Relaxed surfaces of Pd2LiB2Be13 (P-6m2)

Miller indices refer to the conventional cell with roughly a = 4.2 Å, c = 10.0 Å. A slab's termination, or an adsorbate's site, needn't be the most stable one. Unless it was free, the lattice is the bulk crystal's, which may come from another functional.

A (0001) slab (4 B, 26 Be, 2 Li and 4 Pd atoms), relaxed in r2SCAN with the first 18 atoms held:
36
Lattice="4.2072 0 0 -2.1036 3.6435 0 0 0 33.1094" pbc="T T F"
Li 0 0 12.167
B 2.104 1.215 12.167
B 0 2.429 12.167
Be 2.104 0.001 13.69
Be 1.053 1.821 13.69
Be 3.155 1.821 13.69
Pd 0 0 15.046
Be 2.104 1.215 15.456
Be 0 2.429 15.916
Be 1.047 0.605 17.193
Be 3.16 0.605 17.193
Be 2.104 2.434 17.193
Be 0 2.429 18.47
Be 2.104 1.215 18.93
Pd 0 0 19.341
Be 2.104 0.001 20.697
Be 1.053 1.821 20.697
Be 3.155 1.821 20.697
Be 1.326 0.005 7.007
Be 3.54 1.146 7.007
Be 1.445 2.493 7.007
Be 2.104 1.215 8.716
Be 0 2.429 8.717
Pd 0 0 9.349
Be 2.095 0.001 10.626
Be 1.057 1.828 10.626
Be 3.159 1.814 10.626
B 2.104 1.215 22.244
B 0 2.429 22.219
Li 0 0 22.269
Be -1.051 1.822 23.775
Be 1.051 1.822 23.775
Be 0 3.643 23.775
Pd 0 0 25.031
Be 2.104 1.215 25.667
Be 0 2.429 25.663

A (10-10) slab (6 B, 39 Be, 3 Li and 6 Pd atoms), relaxed in r2SCAN with the first 22 atoms held:
54
Lattice="4.2072 0 0 0 10.0532 0 0 0 25.2105" pbc="T T F"
B 0 0 10.784
Be 0 3.75 10.784
Be 2.104 5.027 10.778
Be 0 6.304 10.784
Be 1.053 1.523 11.391
Be 3.155 1.523 11.391
Be 1.053 8.53 11.391
Be 3.155 8.53 11.391
B 2.104 0 11.998
Be 2.104 3.289 11.998
Be 2.104 6.764 11.998
Be 1.047 5.027 12.608
Be 3.16 5.027 12.608
Li 0 0 13.213
Be 2.104 1.523 13.212
Pd 0 2.879 13.213
Pd 0 7.174 13.213
Be 2.104 8.53 13.212
B 2.104 0 14.427
Be 2.104 3.75 14.427
Be 0 5.027 14.422
Be 2.104 6.304 14.427
B 2.104 0 7.387
Be 1.076 1.565 7.683
Be 3.131 1.565 7.683
Be 1.076 8.488 7.683
Be 3.131 8.488 7.683
B 0 0 7.954
Be 0 3.291 8.45
Be 0 6.762 8.45
Be 1.027 5.027 9.018
Be 3.18 5.027 9.018
Be 0 1.42 9.503
Pd 2.104 2.905 9.546
Pd 2.104 7.148 9.546
Be 0 8.633 9.503
Li 2.104 0 9.619
Be 1.057 1.474 15.106
Be 3.15 1.474 15.106
Be 1.057 8.579 15.106
Be 3.15 8.579 15.106
Be 0 3.258 15.594
Be 0 6.795 15.594
B 0 0 15.874
Be 1.062 5.027 16.205
Be 3.145 5.027 16.205
Pd 2.104 2.949 16.768
Pd 2.104 7.105 16.768
Be 0 1.597 16.966
Be 0 8.457 16.966
Li 2.104 0 17.142
Be 0 3.786 17.7
Be 0 6.268 17.7
Be 2.104 5.027 18.014

A (11-23) slab (12 B, 78 Be, 6 Li and 12 Pd atoms), relaxed in r2SCAN with the first 39 atoms held:
108
Lattice="7.287 0 0 3.6435 11.8698 0 0 0 24.8889" pbc="T T F"
Be 7.288 8.686 10.541
Be 2.434 0.902 10.622
Be 3.644 4.988 10.703
Be 6.073 1.984 11.301
Pd 3.644 9.835 11.262
Be 5.465 8.127 11.433
Be 9.108 8.128 11.432
Be 0.605 0.341 11.517
Be 4.248 0.345 11.509
Be 1.215 2.374 11.546
B 2.429 6.278 11.513
B 4.858 6.278 11.513
Li 7.287 6.278 11.513
Be 8.502 10.182 11.48
Be 1.821 4.428 11.595
Be 5.465 4.429 11.593
Be 6.073 10.572 11.725
Pd 3.644 2.721 11.764
Be 3.644 7.568 12.323
Be 9.721 11.654 12.404
Be 7.288 3.869 12.485
Pd 7.287 8.716 13.044
Be 2.429 0.865 13.083
Be 5.465 7.009 13.213
Be 9.108 7.008 13.215
Be 4.858 1.255 13.328
Li 3.644 5.159 13.295
B 6.073 5.159 13.295
B 8.502 5.159 13.295
Be 4.858 9.064 13.262
Be 4.248 11.097 13.291
Be 7.892 11.092 13.299
Be 1.821 3.311 13.375
Be 5.465 3.31 13.376
Pd 7.287 1.602 13.546
Be 9.716 9.454 13.507
Be 7.288 6.45 14.105
Be 6.078 10.535 14.186
Be 3.644 2.751 14.267
Li 7.334 8.398 7.069
Be 3.677 7.584 7.432
Be 9.094 10.358 7.843
Pd 7.188 0.185 7.902
Be 4.721 0.504 7.906
Be 0.888 2.417 7.899
Be 3.852 2.656 7.912
Be 5.427 6.55 7.851
Be 9.199 6.602 7.873
Be 5.636 10.372 7.852
Be 6.03 4.352 8.005
Be 1.41 4.503 8.023
B 5.279 8.42 8.028
B 9.384 8.436 8.082
Pd 3.666 5.051 8.318
Be 2.407 0.87 8.39
Be 3.708 9.587 8.433
Be 6.027 2.126 8.545
Be 7.307 5.999 8.71
B 6.357 7.618 9.223
B 8.258 7.624 9.222
Be 2.4 3.11 9.62
Pd 7.283 11.017 9.559
Be 4.791 11.283 9.625
Be 0.549 1.487 9.73
Be 4.202 1.487 9.705
Be 4.86 3.508 9.694
Be 5.534 9.314 9.674
Be 9.077 9.348 9.671
Be 5.54 5.646 9.809
Be 1.789 5.672 9.804
Li 3.664 7.458 9.755
Pd 7.318 3.837 9.985
Be 9.657 11.695 9.971
Pd 3.654 7.603 14.773
Be 9.673 11.627 14.815
Be 1.863 5.804 14.996
Be 5.436 5.838 15.029
Be 8.513 7.94 15.048
Be 1.878 2.137 15.138
Be 5.433 2.1 15.145
Li 7.287 4.005 15.064
Be 4.269 9.929 15.103
Be 7.858 9.954 15.066
Be 1.164 0.151 15.214
Be 6.052 8.31 15.208
Pd 3.63 0.407 15.276
B 2.698 3.836 15.582
B 4.625 3.835 15.566
Be 9.711 9.414 15.981
Be 3.639 5.446 16.063
Be 7.348 1.866 16.399
Pd 7.273 6.509 16.547
Be 6.083 10.406 16.502
B 5.731 3.028 16.73
B 1.64 3.041 16.795
Be 2.388 7.164 16.772
Be 1.75 4.925 16.937
Be 5.556 4.87 16.919
Be 4.843 6.939 16.887
Be 7.949 8.815 16.908
Be 8.418 10.956 16.859
Pd 3.531 11.285 16.913
Be 2.019 1.112 16.971
Be 5.423 1.121 16.99
Be 4.229 8.939 16.966
Be 7.31 3.871 17.378
Be 6.115 8.37 17.615
Li 3.689 3.124 17.771

A (10-11) slab (8 B, 52 Be, 4 Li and 8 Pd atoms), relaxed in r2SCAN with the first 30 atoms held:
72
Lattice="4.2072 0 0 2.1036 10.6931 0 0 0 27.8672" pbc="T T F"
Pd 4.207 0.224 11.568
Be 1.047 2.449 11.731
Be 3.16 2.449 11.731
Be 2.104 4.29 11.749
B 4.207 7.796 11.728
Be 3.155 6.157 11.781
Be 5.26 6.157 11.781
Be 3.155 9.021 12.819
Be 5.26 9.021 12.819
B 2.104 7.383 12.87
Be 2.104 0.628 13.006
Pd 4.207 4.262 13.031
Be 4.207 1.831 13.436
Be 2.104 5.537 13.492
Be 2.104 3.03 13.876
Li 4.207 6.969 14.012
Be 2.104 10.475 13.991
Be 2.104 8.401 14.53
Pd 4.207 9.676 14.993
Be 1.056 1.207 15.156
Be 3.151 1.207 15.156
Be 4.207 3.049 15.175
Be 1.051 4.916 15.206
Be 3.156 4.916 15.206
B 2.104 6.555 15.154
Be 3.156 7.78 16.244
Be 5.258 7.78 16.244
B 4.207 6.141 16.296
Be 2.104 10.08 16.431
Pd 2.104 3.02 16.456
Li 4.207 9.531 7.022
Be 4.207 2.183 7.321
Be 4.207 0.167 7.637
Pd 2.104 1.513 8.204
Be 1.039 3.688 8.298
Be 3.168 3.688 8.298
Be 4.207 5.514 8.34
Be 3.154 7.383 8.282
Be 5.26 7.383 8.282
B 2.104 9.02 8.283
B 4.207 8.662 9.253
Be 3.17 10.294 9.343
Be 5.245 10.294 9.343
Be 4.207 1.822 9.61
Pd 2.104 5.484 9.579
Be 2.104 3.085 9.983
Be 4.207 6.839 10.048
Be 4.207 4.31 10.444
Li 2.104 8.204 10.499
Be 2.104 1.01 10.562
Be 4.207 9.609 11.056
Be 2.104 0.604 16.83
Be 4.207 4.307 17.026
Be 4.207 1.801 17.301
Li 2.104 5.751 17.438
Be 4.207 9.236 17.379
Be 4.207 7.145 17.99
Pd 2.104 8.456 18.324
Be 3.151 10.614 18.54
Be 5.263 10.614 18.54
Be 2.104 1.802 18.579
Be 1.054 3.698 18.898
Be 3.153 3.698 18.898
B 4.207 5.331 18.905
B 2.104 5.18 19.594
Be 4.207 8.855 19.602
Pd 4.207 1.645 19.806
Be 3.137 6.753 19.771
Be 5.277 6.753 19.771
Be 2.104 9.973 20.275
Be 2.104 0.421 20.394
Be 2.104 2.62 20.506

A (11-22) slab (12 B, 78 Be, 6 Li and 12 Pd atoms), relaxed in r2SCAN with the first 41 atoms held:
108
Lattice="7.287 0 0 0 10.8981 0 0 0 25.7859" pbc="T T F"
Be 4.858 4.615 10.726
Pd 0 4.994 10.884
Be 0.605 2.608 11.021
Be 4.248 2.605 11.029
Pd 3.644 0.22 11.166
Be 1.215 0.598 11.325
Be 3.644 6.245 11.407
Be 6.073 1.023 11.502
Be 1.821 9.461 11.612
Be 5.465 9.461 11.614
Be 2.434 2.201 11.995
Li 0 7.65 11.995
B 2.429 7.65 11.995
B 4.858 7.65 11.995
Be 1.821 5.838 12.378
Be 5.465 5.839 12.377
Be 6.073 3.379 12.488
Be 3.644 9.055 12.583
Be 1.215 3.803 12.666
Pd 3.644 4.182 12.824
Be 0.605 1.793 12.97
Be 4.248 1.796 12.962
Pd 0 10.306 13.107
Be 0.001 5.432 13.348
Be 4.858 10.684 13.265
Be 2.429 0.211 13.443
Be 1.821 8.649 13.554
Be 5.465 8.649 13.553
Be 6.078 1.389 13.936
B 1.215 6.838 13.936
Li 3.644 6.838 13.936
B 6.073 6.838 13.936
Be 1.821 5.027 14.317
Be 5.465 5.026 14.319
Be 2.429 2.567 14.429
Be 0.001 8.243 14.524
Be 4.858 2.991 14.607
Pd 0 3.37 14.765
Be 0.605 0.984 14.902
Be 4.248 0.981 14.91
Pd 3.644 9.494 15.047
Li 0.062 9.08 7.24
Be 0.015 4.143 7.265
Be 4.757 4.207 7.282
Be 1.129 2.207 7.382
Pd 3.541 1.893 7.48
Be 1.813 0.209 7.683
Be 5.647 0.19 7.705
Be 3.68 8.302 7.726
Be 5.999 2.546 7.803
Be 2.428 3.913 7.791
B 2.105 9.229 8.234
B 5.29 9.206 8.159
Be 5.39 7.316 8.331
Be 1.932 7.383 8.347
Be 3.713 10.414 8.373
Be 6.054 5.07 8.837
Be 1.249 5.382 8.78
Pd 3.662 5.811 8.911
Be 0.642 3.435 9.121
Be 4.124 3.454 9.104
Pd 0.003 1.143 9.262
Be 4.769 1.39 9.299
Be 0.012 6.958 9.318
B 0.983 8.631 9.501
B 6.358 8.617 9.48
Be 2.384 1.849 9.616
Be 5.504 10.344 9.677
Be 1.823 10.397 9.661
Be 6.048 3.044 10.03
Li 3.66 8.517 10.049
Be 1.804 6.747 10.39
Be 5.504 6.733 10.395
Be 2.415 4.216 10.555
Be 0.005 9.958 10.592
Be 1.174 9.857 15.218
Be 3.646 4.542 15.321
Be 6.055 10.267 15.372
Be 5.422 7.732 15.522
Be 1.853 7.764 15.522
Be 2.404 0.525 15.861
Li 0.003 5.982 15.862
Be 1.863 4.153 16.243
Be 6.047 1.758 16.282
Be 5.452 4.104 16.267
B 2.691 5.893 16.396
B 4.614 5.887 16.379
Be 1.119 2.221 16.571
Pd 3.641 2.484 16.632
Be 3.627 7.559 16.618
Pd 7.25 8.658 16.93
Be 0.685 0.076 16.98
Be 4.12 0.116 16.95
Be 4.889 9.115 17.149
Be 2.372 9.422 17.081
Be 0.05 4.13 17.538
Be 5.526 7.13 17.561
Be 1.755 7.189 17.565
B 1.625 5.314 17.72
B 5.723 5.3 17.668
Be 6.092 10.681 17.815
Be 2.317 1.114 17.963
Be 1.961 3.422 18.209
Be 0.017 6.249 18.153
Be 4.875 1.489 18.324
Be 5.43 3.501 18.301
Pd 7.162 1.832 18.368
Li 3.668 5.556 18.669

A (20-21) slab (12 B, 78 Be, 6 Li and 12 Pd atoms), relaxed in r2SCAN with the first 48 atoms held:
108
Lattice="4.2072 0 0 2.1036 20.4339 0 0 0 26.1703" pbc="T T F"
Be 1.053 7.419 11.062
Be 3.155 7.419 11.062
Be 4.207 17.636 11.061
Be 2.104 5.573 11.345
Li 2.104 19.135 11.334
Be 4.207 12.715 11.405
Be 2.104 0.2 11.604
Be 1.047 3.755 11.635
Be 3.16 3.755 11.635
Be 3.155 10.416 11.606
Be 5.26 10.416 11.606
Be 2.104 13.973 11.627
Pd 4.207 1.534 11.847
B 2.104 8.809 11.931
Be 4.207 15.229 11.86
Be 2.104 12.046 12.518
B 4.207 18.918 12.529
Pd 4.207 5.76 12.613
Be 2.104 7.094 12.854
Be 3.155 17.311 12.855
Be 5.26 17.311 12.855
Li 4.207 8.593 13.126
Be 2.104 15.465 13.137
Be 2.104 2.174 13.197
Be 4.207 3.431 13.42
Be 2.104 10.092 13.397
Be 3.16 13.647 13.428
Be 5.254 13.647 13.428
Be 3.155 20.309 13.398
Be 5.26 20.309 13.398
Pd 4.207 11.426 13.64
Be 2.104 4.687 13.653
B 2.104 18.702 13.724
Be 4.207 1.504 14.31
B 2.104 8.376 14.321
Pd 4.207 15.652 14.405
Be 1.051 6.769 14.648
Be 3.156 6.769 14.648
Be 2.104 16.986 14.646
Be 4.207 4.923 14.93
Li 4.207 18.485 14.919
Be 2.104 12.066 14.99
Be 1.056 3.105 15.22
Be 3.151 3.105 15.22
Be 1.051 9.767 15.191
Be 3.156 9.767 15.191
Be 4.207 13.323 15.212
Be 2.104 19.984 15.189
Be 4.207 2.74 7.334
Be 1.08 8.036 7.423
Be 3.127 8.036 7.423
B 2.104 9.631 7.376
Li 4.207 19.842 7.648
B 4.207 9.544 7.854
Be 4.207 0.823 8.025
Be 4.207 6.219 7.953
Be 3.128 11.111 7.968
Be 5.286 11.111 7.968
Be 1.036 4.399 8.057
Be 3.171 4.399 8.057
Pd 2.104 2.232 8.325
Pd 2.104 6.418 9.008
B 2.104 19.54 8.997
Be 4.207 12.635 9.079
Be 4.207 7.946 9.254
Be 3.149 17.936 9.25
Be 5.265 17.936 9.25
Li 2.104 9.232 9.603
Be 4.207 16.084 9.565
Be 4.207 2.784 9.67
Be 4.207 10.557 9.72
Be 1.063 0.539 9.799
Be 3.144 0.539 9.799
Be 2.104 4.09 9.812
Be 3.181 14.272 9.889
Be 5.233 14.272 9.889
Pd 2.104 12.073 10.028
B 4.207 19.351 10.047
Be 4.207 5.352 10.099
Be 2.104 2.153 10.729
Pd 2.104 16.257 10.791
B 4.207 9.002 10.873
Pd 2.104 0.923 15.362
Be 2.104 14.611 15.45
B 4.207 8.137 15.649
Pd 2.104 5.048 16.101
Be 4.207 11.386 16.052
B 2.104 18.336 16.306
Be 4.207 1.507 16.538
Be 4.207 6.376 16.498
Be 3.153 16.735 16.586
Be 5.261 16.735 16.586
Be 4.207 14.849 16.682
Be 4.207 4.044 16.93
Li 2.104 7.902 16.931
Be 2.104 2.797 17.015
Be 3.145 13.005 16.965
Be 5.269 13.005 16.965
Be 3.175 19.855 17.015
Be 5.24 19.855 17.015
Be 4.207 9.488 17.051
Pd 2.104 10.858 17.126
B 4.207 18.27 17.115
Pd 2.104 14.942 17.91
Be 4.207 11.505 18.215
Be 4.207 16.102 18.37
Be 2.104 12.672 18.747
Be 4.207 13.89 18.667
